Relaxed structures from a DFT study of an O vacancy in a stack of amorphous HfO2 between W(110) electrodes with 6.2 more O per nm²

They can include metastable forms and reference structures, such as a clean host or a free molecule. Learned potentials proposed many of the starting structures, and made any amorphous part.

A periodic cell (Hf52O117W80, net moment 1 μB), relaxed in r2SCAN:
249
Lattice="10.3903 0 0 -0.9665 10.9352 0 -1.0394 0.0606 28.8357" pbc="T T T"
W 0.128 2.058 0.047
W 7.897 2.594 0.016
W 5.177 3.394 0.001
W 2.507 6.708 -0.001
W 7.14 10.844 0.031
W 2.536 4.073 0.064
W -0.095 4.834 0.341
W 3.275 10.61 2.144
W 1.585 0.342 2.191
W 9.333 1.02 2.235
W 6.66 1.701 2.226
W 4.01 2.384 2.173
W 6.452 4.422 2.214
W 3.786 5.112 2.222
W 8.826 6.528 2.235
W 6.197 7.165 2.17
W 3.547 7.877 2.177
W 0.874 8.552 2.155
W 8.603 9.218 2.175
W 5.955 9.899 2.159
W 1.371 3.042 2.255
W 9.08 3.733 2.286
W 1.139 5.84 2.279
W 5.453 0.696 4.422
W 4.987 6.174 4.43
W 7.404 8.217 4.441
W 4.731 8.911 4.408
W 2.074 9.586 4.443
W -0.578 10.26 4.446
W 2.797 1.366 4.456
W 0.144 2.05 4.498
W 7.877 2.736 4.474
W 5.215 3.429 4.453
W 2.565 4.107 4.456
W -0.108 4.786 4.473
W 7.629 5.471 4.464
W 2.333 6.856 4.455
W -0.347 7.531 4.46
W 7.156 10.94 4.456
W 3.552 7.889 6.644
W 5.963 9.888 6.648
W 9.358 1.007 6.733
W 6.681 1.715 6.656
W 4.005 2.4 6.674
W 1.359 3.081 6.736
W 6.441 4.428 6.695
W 3.797 5.114 6.682
W 1.079 5.807 6.656
W 6.201 7.173 6.664
W 0.863 8.584 6.656
W 8.603 9.207 6.713
W 3.288 10.596 6.696
W 1.607 0.331 6.772
W 9.098 3.775 6.764
W 8.851 6.484 6.76
W 2.259 6.875 8.605
W 5.532 0.706 8.728
W 5.002 6.144 8.838
W 7.158 10.939 8.843
W 7.973 2.695 8.889
W 5.333 3.317 8.942
W 2.582 4.174 8.855
W -0.238 7.42 8.904
W 7.376 8.138 8.94
W 4.811 8.772 8.907
W -0.489 10.151 8.919
W 3.059 1.471 9.044
W 0.357 2.083 9.016
W 2.113 9.673 9.008
W 7.56 5.447 9.05
W -0.02 4.698 9.208
O 3.302 5.879 10.125
O 7.962 9.665 10.247
O 5.408 10.38 10.198
O 0.627 0.641 10.433
O 3.615 3.213 10.374
O 8.33 4.082 10.405
O 5.792 4.861 10.397
O 7.902 6.89 10.535
O 3.399 8.722 10.518
O 8.309 1.351 10.568
O 0.383 3.261 10.745
O 3.141 0.186 10.832
O 0.091 6.275 10.776
Hf 1.753 7.578 11.366
Hf 6.837 2.803 11.521
Hf 4.1 4.888 11.801
O -0.001 8.566 11.842
Hf 3.879 10.413 11.825
Hf 6.965 10.544 11.888
Hf 0.506 10.53 11.97
O 6.242 0.973 12.137
Hf 9.058 7.128 12.198
O 9.848 0.146 12.547
Hf -0.074 2.333 12.453
O 5.429 9.204 12.518
O 2.554 6.164 12.562
O 2.327 9.186 12.726
O 5.585 3.676 12.832
O 1.756 1.489 12.908
O 8.302 2.617 12.917
O 7.894 8.78 12.892
O 5.125 6.134 13.167
O 3.12 3.836 13.264
O 0.036 6.427 13.607
O 4.226 0.319 13.746
O 0.086 3.95 13.685
O 7.828 6.335 13.693
Hf 6.19 7.775 13.761
Hf 1.709 5.143 14.138
O 7.729 0.111 14.205
Hf 3.214 2.034 14.248
O 0.268 9.831 14.151
Hf 8.712 10.2 14.52
O -0.402 1.419 14.577
Hf 5.421 4.702 14.674
Hf 2.208 9.714 14.717
Hf 8.061 2.168 14.884
Hf 9.183 5.371 14.929
O 7.319 4.101 15.041
O 4.553 8.632 14.957
O 7.219 8.82 15.317
O 4.726 2.874 15.454
O 1.988 3.175 15.508
O 3.524 5.461 15.487
O 2.32 0.67 15.673
O 5.879 6.556 15.792
O 2.202 7.958 15.811
Hf 5.561 10.227 15.8
O 0.751 5.489 15.914
O 6.745 1.298 16.192
O 9.326 3.123 16.218
O -1.176 7.151 16.168
Hf 0.605 1.773 16.334
O 3.521 10.439 16.408
O 8.834 10.842 16.493
Hf 3.976 7.294 16.604
Hf 7.374 7.514 16.991
Hf 2.735 4.277 17.221
Hf 0.706 7.266 17.176
Hf 5.419 2.322 17.379
O 6.122 9.196 17.436
O 0.59 9.389 17.36
Hf 1.97 10.91 17.646
O 4.825 4.327 17.658
O 2.612 6.265 17.698
O 0.895 3.282 17.762
O 3.463 2.013 17.951
Hf 9.31 4.073 18.044
O 7.271 3.171 18.093
O 1.072 0.879 18.279
O 0.036 5.696 18.395
Hf -1.158 10.112 18.473
O 6.348 6.677 18.58
O 8.51 8.16 18.634
O 4.03 8.449 18.598
O 5.816 0.63 18.652
O 7.433 10.927 19.032
Hf 6.183 4.727 19.203
O 1.197 7.741 19.191
O 2.413 4.283 19.303
O 8.183 5.116 19.428
Hf 5.684 9.73 19.427
O -0.815 2.566 19.483
O 2.271 10.65 19.562
Hf 7.693 1.836 19.705
Hf 1.399 2.527 19.721
O 5.63 2.821 19.884
Hf 1.195 5.781 20.047
Hf 2.705 8.53 20.151
Hf 7.89 6.972 20.303
Hf 4.643 1.104 20.4
O -0.597 9.963 20.356
O 6.528 8.501 20.833
O 3.035 2.217 20.94
O 4.145 9.897 20.874
O 6.854 0.572 20.992
O -0.529 6.702 21.004
O 0.677 4.046 21.109
O 6.325 5.501 21.064
O 2.782 6.601 21.052
O 0.772 1.481 21.623
O 7.845 2.872 21.571
O 1.745 9.211 21.861
Hf 0.072 10.306 22.107
Hf -0.625 3.006 22.331
O 4.829 1.147 22.469
O 7.732 7.011 22.547
O 4.036 8.128 22.812
Hf 6.907 1.356 22.927
Hf 6.038 8.169 22.935
Hf 3.431 10.08 22.898
Hf 2.43 2.306 22.963
Hf 6.991 4.962 22.964
Hf -0.6 6.826 23.029
O 9.093 4.842 23.075
Hf 3.251 6.211 23.063
O 2.615 0.256 23.25
O -0.915 8.941 23.203
O 8.916 1.298 23.283
O 5.67 10.161 23.342
O 2.978 4.228 23.421
O 5.354 6.146 23.493
O 1.357 6.763 23.518
O 6.31 3.219 23.639
O 0.619 2.661 23.926
O 3.604 10.187 24.922
O 0.773 0.14 24.983
O 3.029 2.091 24.982
O 6.122 8.188 25.009
O 6.733 1.19 25.101
O 7.207 5.349 25.124
O -0.886 7.05 25.085
Hf -0.784 1.419 25.224
O 3.312 6.39 25.218
O 1.07 8.996 25.2
Hf -1.001 9.183 25.327
O 7.795 10.456 25.274
Hf 2.771 0.055 25.411
O 8.666 3.192 25.444
O 0.932 4.989 25.569
Hf 6.48 3.154 25.742
Hf 2.775 4.048 25.656
O 4.799 4.345 25.683
Hf 5.744 10.156 25.669
Hf 1.399 7.041 25.753
Hf 5.425 6.346 25.859
Hf -1.229 5.104 26.211
O -0.054 1.065 27.337
O 7.275 4.138 27.346
O 0.044 6.672 27.3
O 2.823 0.21 27.399
O 5.263 2.347 27.449
O 2.463 3.014 27.445
O 4.752 7.681 27.364
O -0.637 9.163 27.39
O 4.584 10.449 27.425
O 2.115 8.282 27.46
O 6.998 9.679 27.481
O -0.297 3.82 27.643
W 1.732 1.358 28.744
W 6.474 8.04 28.733
W 3.736 8.847 28.731
W -1.633 10.369 28.748
W 4.46 0.662 28.769
W 6.658 5.451 28.82
W 4.129 6.09 28.803
W -1.249 7.533 28.764
W 1.084 9.553 28.755

A periodic cell (Hf52O117W80), relaxed in r2SCAN:
249
Lattice="10.3903 0 0 -0.9665 10.9352 0 -1.0394 0.0606 28.8357" pbc="T T T"
W 0.122 2.049 0.045
W 7.886 2.585 0.026
W 5.17 3.39 0.005
W 7.693 5.387 0
W 2.504 6.703 -0.002
W 7.137 10.837 0.028
W 2.531 4.068 0.067
W -0.102 4.826 0.342
W 3.269 10.6 2.142
W 1.58 0.332 2.189
W 9.329 1.008 2.236
W 6.653 1.69 2.229
W 4.003 2.375 2.173
W 6.445 4.413 2.221
W 3.779 5.104 2.226
W 8.82 6.521 2.238
W 6.191 7.157 2.173
W 3.541 7.868 2.177
W 0.867 8.544 2.153
W 8.597 9.208 2.176
W 5.949 9.889 2.157
W 1.364 3.032 2.255
W 9.075 3.723 2.289
W 1.131 5.83 2.28
W 5.443 0.684 4.422
W 4.979 6.163 4.434
W 7.397 8.205 4.444
W 4.722 8.9 4.41
W 2.066 9.574 4.444
W -0.587 10.248 4.448
W 2.788 1.354 4.457
W 0.135 2.038 4.5
W 7.869 2.725 4.477
W 5.205 3.418 4.457
W 2.555 4.096 4.46
W -0.116 4.775 4.477
W 7.622 5.461 4.468
W 2.324 6.846 4.458
W -0.354 7.519 4.463
W 7.148 10.929 4.457
W 3.541 7.871 6.649
W 5.95 9.874 6.646
W 9.346 0.992 6.738
W 6.67 1.7 6.657
W 3.991 2.388 6.676
W 1.347 3.067 6.742
W 6.431 4.416 6.699
W 3.787 5.101 6.687
W 1.069 5.795 6.665
W 6.191 7.159 6.67
W 0.852 8.569 6.66
W 8.593 9.19 6.717
W 3.275 10.582 6.695
W 1.594 0.317 6.774
W 9.087 3.761 6.766
W 8.842 6.469 6.769
W 2.249 6.86 8.614
W 5.514 0.695 8.724
W 4.996 6.13 8.845
W 7.139 10.917 8.847
W 7.958 2.682 8.894
W 5.325 3.305 8.94
W 2.573 4.155 8.863
W -0.25 7.4 8.925
W 7.367 8.123 8.946
W 4.804 8.763 8.91
W -0.501 10.13 8.919
W 3.045 1.449 9.049
W 0.339 2.068 9.021
W 2.108 9.651 8.998
W 7.556 5.432 9.057
W -0.028 4.679 9.217
O 3.294 5.852 10.126
O 5.39 10.372 10.189
O 7.949 9.649 10.25
O 0.651 0.608 10.414
O 3.612 3.189 10.363
O 8.317 4.064 10.411
O 5.782 4.843 10.396
O 8.305 1.322 10.535
O 7.934 6.882 10.527
O 3.388 8.701 10.515
O 0.372 3.238 10.747
O 3.151 0.152 10.818
O 0.101 6.255 10.784
Hf 1.753 7.567 11.39
Hf 6.828 2.796 11.542
Hf 4.096 4.884 11.828
O -0.008 8.573 11.808
Hf 3.883 10.389 11.849
Hf 6.979 10.546 11.905
Hf 0.515 10.532 11.999
O 6.243 0.958 12.13
Hf 9.071 7.121 12.229
O 9.861 0.144 12.544
Hf -0.057 2.352 12.498
O 5.441 9.191 12.503
O 2.575 6.174 12.576
O 2.326 9.176 12.735
O 5.556 3.652 12.833
O 1.767 1.488 12.902
O 8.303 2.572 12.899
O 7.903 8.775 12.896
O 5.141 6.117 13.17
O 3.081 3.834 13.257
O 0.068 6.45 13.604
O 4.218 0.32 13.735
O 0.071 3.961 13.702
O 7.834 6.347 13.722
Hf 6.196 7.775 13.778
O 0.28 9.846 14.139
O 7.745 0.095 14.207
Hf 1.693 5.163 14.155
Hf 3.218 2.042 14.263
Hf 8.721 10.182 14.54
O -0.39 1.417 14.576
Hf 5.423 4.708 14.703
Hf 2.215 9.724 14.739
Hf 8.063 2.161 14.892
O 4.556 8.649 14.949
O 7.313 4.07 14.992
Hf 9.159 5.388 15.002
O 7.22 8.804 15.323
O 4.723 2.874 15.457
O 1.979 3.182 15.52
O 3.511 5.464 15.482
O 2.324 0.683 15.675
O 5.861 6.561 15.789
O 2.216 7.96 15.805
Hf 5.578 10.214 15.828
O 0.739 5.489 15.941
O -1.075 7.325 16.083
O 6.744 1.297 16.193
O 9.315 3.117 16.222
Hf 0.593 1.793 16.347
O 3.517 10.435 16.41
O 8.835 10.849 16.495
Hf 3.996 7.308 16.61
Hf 7.474 7.43 16.966
Hf 2.735 4.288 17.222
Hf 0.723 7.304 17.173
Hf 5.434 2.333 17.397
O 6.128 9.181 17.441
O 0.621 9.426 17.364
O 4.848 4.351 17.625
O 2.633 6.279 17.7
Hf 1.983 10.942 17.656
O 0.851 3.299 17.785
O 3.458 2.046 17.942
Hf 9.284 4.184 18.003
O 7.31 3.168 18.096
O 1.065 0.898 18.291
O 0.044 5.751 18.414
Hf -1.153 10.113 18.464
O 5.797 0.613 18.639
O 6.4 6.718 18.628
O 8.556 8.154 18.616
O 4.048 8.453 18.602
O 7.444 10.965 19.024
Hf 6.211 4.759 19.169
O 1.22 7.771 19.196
O 2.416 4.3 19.288
Hf 5.697 9.736 19.403
O 8.209 5.095 19.509
O 2.278 10.671 19.575
Hf 7.716 1.869 19.714
Hf 1.406 2.543 19.721
O -0.792 2.611 19.712
O 5.623 2.829 19.818
Hf 1.216 5.801 20.052
Hf 2.727 8.543 20.149
Hf 7.899 6.99 20.289
Hf 4.655 1.119 20.397
O -0.604 9.946 20.351
O 6.553 8.531 20.841
O 3.053 2.243 20.937
O 4.166 9.907 20.879
O 6.846 0.627 20.991
O -0.506 6.722 21.007
O 6.279 5.512 21.051
O 2.809 6.616 21.052
O 0.791 4.083 21.186
O 0.804 1.459 21.609
O 7.744 2.967 21.615
O 1.762 9.21 21.866
Hf 0.084 10.294 22.09
Hf -0.649 3.003 22.193
O 4.824 1.155 22.471
O 7.732 6.988 22.542
O 4.046 8.131 22.829
Hf 6.871 1.389 22.934
Hf 2.397 2.321 22.939
Hf 6.994 4.924 22.899
Hf 6.049 8.17 22.921
Hf 3.437 10.085 22.893
O 9.095 4.82 23.044
Hf -0.6 6.801 23.02
Hf 3.259 6.212 23.054
O 2.617 0.267 23.247
O 8.896 1.31 23.213
O -0.908 8.935 23.201
O 5.672 10.171 23.344
O 2.98 4.232 23.444
O 5.362 6.138 23.503
O 1.362 6.764 23.52
O 6.257 3.235 23.676
O 0.571 2.657 23.859
O 3.611 10.207 24.922
O 0.772 0.149 24.988
O 2.986 2.103 24.98
O 6.136 8.194 25.002
O 6.756 1.205 25.107
Hf -0.786 1.438 25.126
O 7.215 5.333 25.134
O -0.878 7.048 25.085
O 3.314 6.394 25.22
O 1.074 9.004 25.2
O 7.798 10.462 25.243
Hf -1 9.189 25.31
Hf 2.77 0.067 25.397
O 8.67 3.189 25.464
Hf 2.777 4.053 25.641
O 0.927 4.986 25.566
Hf 5.75 10.165 25.645
O 4.794 4.354 25.722
Hf 1.398 7.046 25.738
Hf 6.487 3.17 25.751
Hf 5.438 6.35 25.825
Hf -1.216 5.103 26.197
O 0.051 6.666 27.3
O 2.822 0.205 27.396
O -0.061 1.052 27.351
O 7.277 4.134 27.373
O 4.757 7.663 27.366
O -0.639 9.151 27.387
O 4.587 10.443 27.422
O 5.258 2.338 27.458
O 2.466 3.018 27.452
O 2.117 8.275 27.459
O 7.005 9.682 27.474
O -0.297 3.819 27.647
W 1.723 1.35 28.739
W 6.477 8.04 28.732
W 3.738 8.841 28.725
W 1.085 9.549 28.748
W -1.641 10.363 28.735
W 4.455 0.656 28.762
W 4.125 6.088 28.816
W -1.249 7.527 28.759

A periodic cell (Hf52O117W80), relaxed in r2SCAN:
249
Lattice="10.3903 0 0 -0.9665 10.9352 0 -1.0394 0.0606 28.8357" pbc="T T T"
W 7.907 2.631 0.032
W 5.221 3.424 0.009
W 2.514 6.75 0.007
W 7.139 10.854 0.037
W 2.882 1.365 0.064
W 2.546 4.106 0.078
W -0.077 4.845 0.33
W 1.593 0.362 2.197
W 9.357 1.044 2.225
W 6.685 1.719 2.24
W 4.03 2.401 2.196
W 6.464 4.444 2.22
W 3.807 5.136 2.228
W 8.844 6.543 2.234
W 6.211 7.186 2.171
W 3.564 7.901 2.193
W 0.881 8.571 2.158
W 8.622 9.237 2.16
W 5.972 9.921 2.161
W 3.302 10.618 2.175
W 1.383 3.077 2.27
W 9.11 3.751 2.285
W 1.15 5.862 2.276
W 5.469 0.712 4.432
W 4.995 6.192 4.437
W 7.41 8.236 4.438
W 4.744 8.924 4.412
W -0.567 10.277 4.44
W 8.138 0.025 4.455
W 2.812 1.383 4.477
W 0.159 2.071 4.497
W 7.889 2.757 4.477
W 5.231 3.451 4.472
W 2.581 4.123 4.461
W -0.1 4.803 4.479
W 7.643 5.489 4.463
W 2.339 6.874 4.46
W -0.335 7.552 4.458
W 2.083 9.607 4.453
W 3.555 7.918 6.65
W 9.371 1.019 6.701
W 6.682 1.747 6.676
W 4.021 2.418 6.689
W 1.367 3.096 6.744
W 6.444 4.447 6.712
W 3.8 5.137 6.688
W 1.071 5.823 6.653
W 6.195 7.189 6.661
W 0.858 8.598 6.67
W 8.614 9.22 6.698
W 5.968 9.925 6.656
W 3.299 10.613 6.715
W 1.619 0.346 6.778
W 9.102 3.78 6.77
W 8.852 6.494 6.761
W 2.245 6.906 8.593
W 5.552 0.735 8.77
W 2.573 4.204 8.837
W 4.977 6.171 8.84
W 7.165 10.941 8.772
W 8.023 2.689 8.905
W -0.266 7.422 8.928
W 7.36 8.156 8.872
W 4.795 8.805 8.921
W -0.505 10.166 8.93
W 3.088 1.494 9.048
W 0.317 2.053 9.005
W 5.312 3.344 9.014
W 7.52 5.432 9.03
W 2.111 9.695 9.04
W -0.029 4.691 9.195
O 3.256 5.974 10.188
O 7.991 9.7 10.193
O 5.46 10.429 10.235
O 3.549 3.222 10.381
O 8.355 4.127 10.392
O 5.777 4.943 10.39
O 8.088 6.958 10.365
O 0.598 0.658 10.488
O 3.429 8.764 10.544
O 0.4 3.239 10.697
O 0.149 6.237 10.77
O 3.139 0.166 10.862
O 8.449 1.488 10.965
Hf 1.843 7.542 11.378
Hf 6.84 2.746 11.521
Hf 4.009 4.845 11.78
O 0.082 8.475 11.937
Hf 3.878 10.414 11.893
Hf 6.955 10.421 11.863
Hf 0.509 10.468 11.957
Hf 9.093 7.068 12.136
O 6.304 0.939 12.264
Hf -0.213 2.175 12.283
O 5.398 9.147 12.54
O 2.391 6.073 12.628
O 8.857 10.911 12.574
O 5.518 3.642 12.737
O 2.372 9.117 12.779
O 1.64 1.427 12.891
O 7.865 8.64 12.855
O 8.294 2.96 13.112
O 4.972 6.113 13.092
O 7.646 6.04 13.257
O 3.154 3.837 13.393
O 0.183 3.834 13.499
O 4.119 0.298 13.737
O -0.185 6.262 13.729
Hf 6.17 7.632 13.719
Hf 1.575 5.095 14.227
O 0.254 9.723 14.23
Hf 3.054 1.961 14.255
Hf 8.829 4.821 14.314
O 6.69 10.889 14.321
Hf 8.693 10.065 14.528
O -0.528 1.292 14.573
Hf 5.206 4.544 14.575
Hf 2.185 9.652 14.783
Hf 7.923 1.984 14.906
O 4.627 8.537 15.014
O 7.003 3.854 15.105
O 7.424 8.527 15.343
O 4.601 2.699 15.411
O 1.835 3.135 15.501
O 3.444 5.392 15.5
O 5.89 6.386 15.522
O 2.25 0.604 15.777
O 9.281 3.203 15.913
O 2.265 7.938 15.924
Hf 5.472 10.168 15.889
O 8.61 5.893 16.129
O 0.888 5.457 16.218
Hf 0.507 1.717 16.323
O 3.468 10.455 16.349
O 6.736 1.246 16.397
Hf 4.131 7.058 16.526
O 8.828 10.726 16.479
Hf 7.295 7.278 16.983
Hf 2.52 4.242 17.221
Hf 5.223 2.297 17.347
O 4.776 4.268 17.53
Hf -1.03 4.567 17.5
Hf 1.1 7.299 17.534
O 6.119 9.231 17.477
O 0.714 9.357 17.653
O 3.23 2.152 17.787
O 0.585 3.222 17.78
Hf 2.043 10.945 17.81
O 2.81 6.257 17.852
O 5.646 6.656 18.03
O 0.968 0.849 18.247
O 7.671 3.453 18.206
O 8.496 8.209 18.399
Hf -1.26 10.151 18.452
O 5.196 0.545 18.571
O 0.118 5.788 18.582
O 7.941 5.86 18.62
O 3.93 8.725 18.742
O 8.325 0.224 18.936
Hf 6.185 4.857 18.954
O 2.26 4.174 19.254
Hf 5.554 9.945 19.398
O 5.705 2.869 19.543
O 1.451 7.645 19.531
Hf 7.884 2.08 19.738
O 2.826 0.466 19.823
Hf 1.511 2.3 19.771
O -0.617 2.53 20.107
Hf 1.274 5.616 20.259
Hf 8.042 7.184 20.278
O -0.907 9.721 20.391
Hf 4.603 1.331 20.486
Hf 3.071 8.226 20.466
O 6.464 8.549 20.673
O 6.699 5.565 20.797
O 6.764 0.796 20.851
O 4.013 10.102 20.857
O -0.547 6.614 21.008
O 3.178 2.606 21.108
O 3.043 6.239 21.096
O 0.956 4.08 21.507
O 7.74 3.095 21.623
O 0.961 1.39 21.654
O 1.811 9.193 21.754
Hf 0.159 10.252 21.935
Hf -0.593 3 22.25
O 7.777 7.13 22.515
O 4.033 8.137 22.55
O 4.813 1.213 22.554
Hf 6.889 1.411 22.91
Hf 7.085 4.944 22.858
Hf 6.05 8.181 22.888
Hf 3.429 10.137 22.9
Hf 2.415 2.324 23.025
O 8.89 1.276 23.096
O 9.128 4.867 23.074
Hf 3.337 6.112 23.145
Hf -0.537 6.844 23.056
O -0.731 8.963 23.192
O 5.64 10.19 23.245
O 2.608 0.212 23.303
O 5.415 6.14 23.254
O 1.424 6.777 23.469
O 3.008 4.213 23.596
O 6.311 3.264 23.658
O 0.564 2.578 23.912
O 5.994 8.169 24.941
O 3.661 10.211 24.928
O 6.9 1.202 25.09
Hf -0.871 1.371 25.115
O 3.028 2.09 25.052
O 7.239 5.377 25.088
O -0.835 7.051 25.076
O 7.781 10.299 25.066
O 0.783 0.171 25.168
O 3.399 6.465 25.236
O 1.145 9.002 25.207
Hf -0.941 9.204 25.314
O 8.689 3.209 25.406
Hf 2.794 0.063 25.459
O 0.998 5.012 25.572
Hf 5.759 10.142 25.644
Hf 6.541 3.192 25.734
Hf 2.829 4.049 25.748
O 4.854 4.388 25.693
Hf 1.466 7.068 25.77
Hf 5.495 6.341 25.943
Hf -1.164 5.102 26.176
O -0.686 1.002 27.147
O 7.315 4.169 27.345
O 0.078 6.698 27.292
O 5.296 2.375 27.435
O 4.761 7.72 27.387
O -0.644 9.173 27.382
O 6.979 9.704 27.444
O 4.592 10.481 27.424
O 2.816 0.263 27.46
O 2.465 3.009 27.508
O 2.123 8.334 27.488
O -0.258 3.837 27.624
W 6.482 8.059 28.728
W -1.638 10.426 28.702
W 4.517 0.721 28.779
W -0.894 2.111 28.822
W 6.67 5.479 28.822
W 4.135 6.114 28.801
W -1.234 7.555 28.757
W 3.746 8.879 28.752
W 1.069 9.613 28.78

A periodic cell (Hf52O117W80), relaxed in r2SCAN:
249
Lattice="10.3903 0 0 -0.9665 10.9352 0 -1.0394 0.0606 28.8357" pbc="T T T"
W 0.116 2.075 0.049
W 7.885 2.618 0.014
W 5.167 3.404 0.015
W 2.503 6.725 0.002
W 7.137 10.867 0.02
W 2.523 4.084 0.081
W -0.105 4.851 0.335
W 3.263 10.628 2.146
W 1.573 0.356 2.193
W 9.323 1.037 2.231
W 6.651 1.718 2.227
W 3.999 2.398 2.184
W 6.439 4.442 2.215
W 3.775 5.13 2.226
W 8.818 6.544 2.234
W 6.186 7.181 2.164
W 3.541 7.894 2.182
W 0.864 8.565 2.153
W 8.595 9.234 2.168
W 5.949 9.918 2.155
W 1.359 3.058 2.258
W 9.068 3.753 2.284
W 1.127 5.856 2.279
W 8.106 0.023 4.45
W 5.44 0.709 4.426
W 4.968 6.188 4.432
W 7.385 8.233 4.434
W 4.714 8.925 4.396
W 2.06 9.602 4.45
W -0.591 10.273 4.439
W 2.783 1.379 4.465
W 0.132 2.068 4.492
W 7.859 2.755 4.471
W 5.198 3.444 4.457
W 2.55 4.123 4.462
W -0.125 4.799 4.474
W 7.612 5.483 4.46
W 2.315 6.87 4.458
W -0.359 7.545 4.456
W 3.531 7.914 6.647
W 5.941 9.921 6.647
W 9.347 1.016 6.69
W 6.651 1.745 6.665
W 3.996 2.417 6.684
W 1.343 3.091 6.745
W 6.418 4.446 6.71
W 3.777 5.131 6.683
W 1.046 5.82 6.653
W 6.17 7.187 6.652
W 0.835 8.594 6.668
W 8.593 9.214 6.691
W 3.274 10.609 6.706
W 1.596 0.343 6.776
W 9.076 3.775 6.765
W 8.829 6.49 6.754
W 2.224 6.902 8.591
W 7.134 10.931 8.748
W 5.53 0.734 8.763
W 2.559 4.199 8.832
W 4.956 6.173 8.838
W 8.006 2.683 8.898
W -0.3 7.409 8.931
W 7.337 8.152 8.863
W 4.773 8.808 8.916
W -0.534 10.155 8.924
W 3.076 1.494 9.045
W 0.285 2.04 9
W 5.297 3.344 9.019
W 7.501 5.429 9.021
W 2.09 9.683 9.033
W -0.057 4.678 9.193
O 3.237 5.975 10.191
O 7.973 9.707 10.181
O 5.448 10.432 10.229
O 8.111 6.968 10.344
O 3.534 3.223 10.384
O 8.353 4.129 10.38
O 5.766 4.955 10.385
O 0.596 0.65 10.478
O 3.419 8.76 10.542
O 0.392 3.228 10.69
O 0.148 6.227 10.772
O 3.135 0.159 10.853
O 8.456 1.492 11.013
Hf 1.839 7.536 11.376
Hf 6.839 2.738 11.522
Hf 4.007 4.846 11.777
O 0.083 8.471 11.942
Hf 3.873 10.407 11.891
Hf 6.956 10.425 11.857
Hf 0.506 10.464 11.95
Hf 9.094 7.066 12.132
O 6.291 0.937 12.26
Hf -0.217 2.172 12.285
O 5.396 9.149 12.538
O 2.392 6.074 12.633
O 8.865 10.9 12.573
O 5.52 3.646 12.735
O 7.863 8.638 12.849
O 2.373 9.113 12.78
O 1.642 1.421 12.886
O 8.291 2.975 13.122
O 4.971 6.116 13.092
O 7.645 6.039 13.252
O 3.157 3.837 13.393
O 0.186 3.835 13.498
O 4.119 0.295 13.736
O -0.185 6.262 13.729
Hf 6.17 7.632 13.714
Hf 3.054 1.959 14.248
Hf 1.576 5.093 14.226
O 0.257 9.716 14.239
Hf 8.829 4.822 14.311
O 6.693 10.894 14.317
Hf 8.698 10.064 14.523
O -0.523 1.293 14.568
Hf 5.21 4.543 14.572
Hf 2.188 9.65 14.782
Hf 7.928 1.988 14.907
O 4.63 8.537 15.015
O 7.003 3.856 15.117
O 7.426 8.531 15.341
O 4.604 2.696 15.409
O 1.84 3.135 15.501
O 3.449 5.389 15.504
O 5.896 6.388 15.521
O 2.255 0.605 15.777
O 9.288 3.205 15.911
O 2.273 7.936 15.927
Hf 5.48 10.167 15.885
O 8.616 5.898 16.128
O 0.892 5.456 16.222
Hf 0.512 1.717 16.32
O 3.476 10.458 16.35
O 6.746 1.244 16.398
Hf 4.139 7.055 16.525
O 8.837 10.729 16.477
Hf 7.302 7.281 16.982
Hf 2.527 4.239 17.221
Hf 5.23 2.294 17.339
O 4.787 4.263 17.533
Hf -1.017 4.571 17.495
Hf 1.11 7.297 17.534
O 6.133 9.233 17.474
O 0.723 9.356 17.651
O 3.239 2.152 17.789
O 0.591 3.22 17.782
Hf 2.051 10.947 17.809
O 2.818 6.253 17.855
O 5.657 6.653 18.029
O 0.982 0.851 18.244
O 7.695 3.453 18.214
O 8.504 8.21 18.41
Hf -1.245 10.15 18.447
O 5.211 0.544 18.57
O 0.126 5.788 18.587
O 7.951 5.859 18.619
O 3.948 8.721 18.738
O 8.34 0.226 18.932
Hf 6.198 4.851 18.951
O 2.264 4.169 19.257
Hf 5.574 9.944 19.392
O 5.727 2.866 19.545
O 1.462 7.647 19.53
Hf 7.905 2.078 19.743
O 2.841 0.47 19.826
Hf 1.525 2.294 19.773
O -0.593 2.519 20.125
Hf 1.285 5.618 20.262
Hf 8.048 7.17 20.278
O -0.868 9.765 20.388
Hf 4.626 1.332 20.482
Hf 3.085 8.223 20.46
O 6.486 8.549 20.671
O 6.707 5.555 20.8
O 4.032 10.102 20.846
O 6.79 0.794 20.857
O -0.536 6.62 21.012
O 3.199 2.609 21.105
O 3.056 6.241 21.097
O 0.972 4.093 21.522
O 7.773 3.083 21.634
O 0.98 1.399 21.684
O 1.83 9.183 21.76
Hf 0.182 10.254 21.95
Hf -0.569 3.005 22.262
O 7.788 7.121 22.512
O 4.062 8.137 22.538
O 4.839 1.219 22.55
Hf 6.909 1.421 22.928
Hf 7.099 4.951 22.868
Hf 6.074 8.184 22.89
Hf 3.463 10.134 22.882
Hf 2.459 2.327 23.022
O -1.246 4.865 23.086
Hf 3.349 6.121 23.149
Hf -0.53 6.844 23.064
O 8.917 1.328 23.203
O -0.753 8.976 23.194
O 5.686 10.193 23.241
O 2.653 0.212 23.282
O 5.431 6.148 23.279
O 1.432 6.779 23.47
O 3.03 4.219 23.597
O 6.323 3.28 23.657
O 0.61 2.606 23.941
O 6.067 8.195 24.945
O 3.675 10.15 24.907
O 3.066 2.081 25.046
O 0.834 0.165 25.105
O 6.752 1.204 25.066
O 7.255 5.382 25.091
O -0.839 7.067 25.076
Hf -0.743 1.437 25.162
O 3.41 6.486 25.231
O 1.134 8.996 25.211
O 7.825 10.446 25.197
Hf -0.936 9.22 25.316
Hf 1.872 10.979 25.429
O 8.688 3.191 25.459
O 1.005 5.01 25.579
Hf 6.515 3.178 25.74
Hf 2.831 4.046 25.748
O 4.854 4.401 25.695
Hf 5.771 10.169 25.656
Hf 1.467 7.059 25.77
Hf 5.507 6.355 25.937
Hf -1.191 5.121 26.203
O -0.094 1.078 27.349
O 7.279 4.173 27.344
O 0.068 6.691 27.288
O 2.823 0.217 27.423
O 5.257 2.373 27.443
O 4.768 7.724 27.378
O -0.638 9.172 27.384
O 4.59 10.481 27.412
O 2.446 2.991 27.488
O 2.126 8.309 27.476
O 6.998 9.709 27.453
O -0.287 3.842 27.641
W 6.475 8.066 28.725
W 3.741 8.871 28.743
W -1.637 10.384 28.739
W 4.464 0.683 28.771
W 1.724 1.367 28.757
W 6.65 5.476 28.822
W 4.12 6.105 28.791
W -1.246 7.55 28.753
W 1.078 9.568 28.764
